Relaxed structures: R-3m KLuS2(10-11) on R-3m GeSb2Te4(0001)

4 cells of KLuS2(10-11) on 7 of GeSb2Te4(0001), with [01-1-1] along [10-10]; the film is strained by −1.3% and −3.3% in the plane and +1.2% along its normal. The learned potential PET-MAD placed the film on the substrate, for up to three pairs of terminations. DFT then relaxed up to 6 Å on each side of the interface, with the rest of the substrate held and the rest of the film rigid, and the same atoms of each slab alone.

The interface (14 Ge, 24 K, 24 Lu, 48 S, 28 Sb and 56 Te atoms), relaxed in r2SCAN+rVV10:
194
Lattice="0 7.3783 0 -14.9094 -3.6891 0 0 0 61.44" pbc="T T F"
Te -14.908 -1.229 6.835
Te -10.648 -1.229 6.835
Te -6.388 -1.229 6.835
Te -12.777 2.46 6.835
Te -8.518 2.46 6.835
Te -4.258 2.46 6.835
Te -2.128 6.149 6.835
Sb -12.774 -2.457 8.534
Sb -14.904 1.232 8.534
Sb -10.644 1.232 8.534
Sb -6.384 1.232 8.534
Sb -2.124 1.232 8.534
Sb -8.514 4.921 8.534
Sb -4.254 4.921 8.534
Te -12.778 0.002 10.544
Te -8.518 0.002 10.544
Te -4.258 0.002 10.544
Te 0.001 0.002 10.544
Te -10.648 3.692 10.544
Te -6.388 3.692 10.544
Te -2.129 3.692 10.544
Ge -10.65 -1.23 12.201
Ge -6.39 -1.23 12.201
Ge -12.78 2.459 12.201
Ge -8.52 2.459 12.201
Ge -4.26 2.459 12.201
Ge 0 2.459 12.201
Ge -2.13 6.149 12.201
Te -12.78 -2.459 13.89
Te -10.65 1.23 13.89
Te -6.39 1.23 13.89
Te -2.13 1.23 13.89
Te -8.52 4.919 13.89
Te -4.26 4.919 13.89
Te 0 4.919 13.89
Sb -12.78 0 15.898
Sb -8.52 0 15.898
Sb -4.26 0 15.898
Sb 0 0 15.898
Sb -10.65 3.689 15.898
Sb -6.39 3.689 15.898
Sb -2.13 3.689 15.898
Te -10.65 -1.23 17.598
Te -6.39 -1.23 17.598
Te -12.78 2.459 17.598
Te -8.52 2.459 17.598
Te -4.26 2.459 17.598
Te 0 2.459 17.598
Te -2.13 6.149 17.598
Te -12.78 -2.459 20.554
Te -10.65 1.23 20.554
Te -6.39 1.23 20.554
Te -2.13 1.23 20.554
Te -8.52 4.919 20.554
Te -4.26 4.919 20.554
Te 0 4.919 20.554
Sb -12.78 0 22.254
Sb -8.52 0 22.254
Sb -4.26 0 22.254
Sb 0 0 22.254
Sb -10.65 3.689 22.254
Sb -6.39 3.689 22.254
Sb -2.13 3.689 22.254
Te -10.65 -1.23 24.262
Te -6.39 -1.23 24.262
Te -12.78 2.459 24.262
Te -8.52 2.459 24.262
Te -4.26 2.459 24.262
Te 0 2.459 24.262
Te -2.13 6.149 24.262
Ge -12.78 -2.459 25.951
Ge -10.65 1.23 25.951
Ge -6.39 1.23 25.951
Ge -2.13 1.23 25.951
Ge -8.52 4.919 25.951
Ge -4.26 4.919 25.951
Ge 0 4.919 25.951
Te -12.768 0.007 27.641
Te -8.536 0.01 27.65
Te -4.282 0.017 27.62
Te -14.908 3.687 27.622
Te -10.644 3.712 27.643
Te -6.38 3.704 27.639
Te -2.113 3.698 27.615
Sb -6.381 -1.24 29.632
Sb -0.047 2.405 29.64
Sb -2.124 6.216 29.58
Sb -10.684 -1.198 29.65
Sb -4.287 2.442 29.664
Sb -12.746 2.467 29.654
Sb -8.532 2.454 29.671
Te -0.067 4.911 31.234
Te -4.237 4.955 31.314
Te -12.804 -2.445 31.387
Te -6.372 1.239 31.354
Te -2.13 1.237 31.381
Te -10.639 1.26 31.391
Te -8.528 4.953 31.353
K -6.285 3.779 33.963
K -13.477 2.076 34.065
S -0.044 2.997 34.749
S -11.251 0.227 34.814
S -7.529 1.101 34.772
S -3.838 2.092 34.772
Lu -12.804 -1.499 35.916
Lu -9.09 -0.599 35.908
Lu -5.34 0.337 35.915
Lu -1.646 1.303 35.873
S -14.254 3.737 36.62
S -10.533 4.668 36.65
S -6.783 5.556 36.62
S -3.061 6.548 36.642
K -8.109 2.926 37.295
K -4.293 3.886 37.322
K -0.654 4.79 37.278
K -11.755 2.027 37.365
S -13.064 -0.599 38.317
S -9.315 0.305 38.314
S -5.608 1.244 38.311
S -1.862 2.166 38.302
Lu -3.326 0.09 39.147
Lu -14.512 -2.683 39.157
Lu -10.784 -1.761 39.153
Lu -7.05 -0.846 39.159
S -12.259 3.617 40.063
S -8.532 4.539 40.063
S -4.805 5.462 40.063
S -1.077 6.384 40.063
K -13.526 0.992 40.843
K -9.799 1.914 40.843
K -6.071 2.836 40.843
K -2.344 3.758 40.843
S -14.793 -1.634 41.625
S -11.065 -0.711 41.625
S -7.338 0.211 41.625
S -3.611 1.133 41.625
Lu -12.528 -2.714 42.544
Lu -8.801 -1.792 42.544
Lu -5.073 -0.87 42.544
Lu -1.346 0.053 42.544
S -13.99 2.661 43.464
S -10.262 3.583 43.464
S -6.535 4.505 43.464
S -2.808 5.428 43.464
K -11.529 0.958 44.245
K -7.802 1.88 44.245
K -4.074 2.802 44.245
K -0.347 3.724 44.245
S -12.795 -1.668 45.026
S -9.068 -0.746 45.026
S -5.341 0.177 45.026
S -1.613 1.099 45.026
Lu -14.258 3.708 45.946
Lu -10.531 4.63 45.946
Lu -6.803 5.552 45.946
Lu -3.076 6.475 45.946
S -11.992 2.627 46.866
S -8.265 3.549 46.866
S -4.538 4.471 46.866
S -0.81 5.393 46.866
K -13.259 0.001 47.647
K -9.532 0.923 47.647
K -5.805 1.846 47.647
K -2.077 2.768 47.647
S -14.526 -2.624 48.428
S -10.798 -1.702 48.428
S -7.071 -0.78 48.428
S -3.344 0.143 48.428
Lu -12.275 3.675 49.35
Lu -4.82 5.52 49.35
Lu -8.548 4.587 49.353
Lu -1.093 6.431 49.353
S -13.713 1.567 50.168
S -10.006 2.491 50.175
S -6.258 3.411 50.168
S -2.551 4.336 50.175
K -7.557 0.771 51.138
K -0.103 2.616 51.138
K -11.226 -0.12 51.193
K -3.772 1.724 51.193
S -12.529 -2.743 51.895
S -8.807 -1.867 51.864
S -5.074 -0.899 51.895
S -1.352 -0.023 51.864
Lu -13.98 2.462 52.573
Lu -10.214 3.355 52.608
Lu -6.525 4.306 52.573
Lu -2.759 5.2 52.608
S -8.027 2.525 53.667
S -0.572 4.369 53.667
S -11.819 1.697 53.753
S -4.364 3.542 53.753
K -13.084 -0.937 54.574
K -5.629 0.908 54.574

The strained slab of R-3m KLuS2(10-11) alone (24 K, 24 Lu and 48 S atoms), relaxed in r2SCAN+rVV10:
96
Lattice="0 7.3783 0 -14.9094 -3.6891 0 0 0 34.56" pbc="T T F"
K -13.683 1.874 6.914
K -6.228 3.717 6.914
S -7.508 1.107 7.786
S -0.054 2.953 7.787
S -11.289 0.259 7.852
S -3.834 2.103 7.852
Lu -9.108 -0.559 8.94
Lu -1.653 1.286 8.94
Lu -12.8 -1.503 8.968
Lu -5.345 0.341 8.968
S -14.251 3.71 9.626
S -6.796 5.554 9.627
S -10.522 4.684 9.679
S -3.067 6.529 9.679
K -8.104 2.928 10.325
K -0.648 4.773 10.326
K -11.763 2.033 10.381
K -4.308 3.878 10.381
S -13.066 -0.615 11.363
S -9.314 0.305 11.357
S -5.611 1.229 11.363
S -1.859 2.149 11.357
Lu -14.507 -2.71 12.193
Lu -10.78 -1.774 12.193
Lu -7.052 -0.865 12.193
Lu -3.326 0.07 12.193
S -12.257 3.595 13.102
S -8.529 4.517 13.102
S -4.802 5.44 13.102
S -1.075 6.362 13.102
K -13.523 0.97 13.883
K -9.796 1.892 13.883
K -6.069 2.814 13.883
K -2.341 3.736 13.883
S -14.79 -1.656 14.664
S -11.063 -0.734 14.664
S -7.335 0.189 14.664
S -3.608 1.111 14.664
Lu -12.525 -2.736 15.583
Lu -8.798 -1.814 15.583
Lu -5.071 -0.891 15.583
Lu -1.343 0.031 15.583
S -13.987 2.639 16.503
S -10.26 3.561 16.503
S -6.532 4.483 16.503
S -2.805 5.406 16.503
K -11.526 0.936 17.284
K -7.799 1.858 17.284
K -4.072 2.78 17.284
K -0.344 3.702 17.284
S -12.793 -1.69 18.066
S -9.065 -0.768 18.066
S -5.338 0.155 18.066
S -1.611 1.077 18.066
Lu -14.255 3.686 18.985
Lu -10.528 4.608 18.985
Lu -6.801 5.53 18.985
Lu -3.073 6.453 18.985
S -11.99 2.605 19.905
S -8.262 3.527 19.905
S -4.535 4.449 19.905
S -0.808 5.372 19.905
K -13.257 -0.021 20.685
K -9.529 0.901 20.685
K -5.802 1.824 20.685
K -2.075 2.746 20.685
S -14.523 -2.646 21.467
S -10.796 -1.724 21.467
S -7.068 -0.802 21.467
S -3.341 0.121 21.467
Lu -12.272 3.653 22.389
Lu -8.545 4.565 22.392
Lu -4.817 5.498 22.389
Lu -1.09 6.409 22.392
S -13.71 1.545 23.207
S -10.003 2.469 23.214
S -6.255 3.389 23.207
S -2.548 4.314 23.214
K -11.224 -0.142 24.232
K -7.555 0.749 24.177
K -3.769 1.702 24.232
K -0.1 2.594 24.177
S -12.526 -2.765 24.934
S -8.804 -1.889 24.903
S -5.072 -0.921 24.934
S -1.349 -0.044 24.903
Lu -13.977 2.44 25.612
Lu -10.211 3.333 25.647
Lu -6.522 4.284 25.612
Lu -2.757 5.178 25.647
S -8.024 2.503 26.706
S -0.57 4.347 26.706
S -11.816 1.675 26.792
S -4.361 3.52 26.792
K -13.081 -0.959 27.613
K -5.626 0.886 27.613
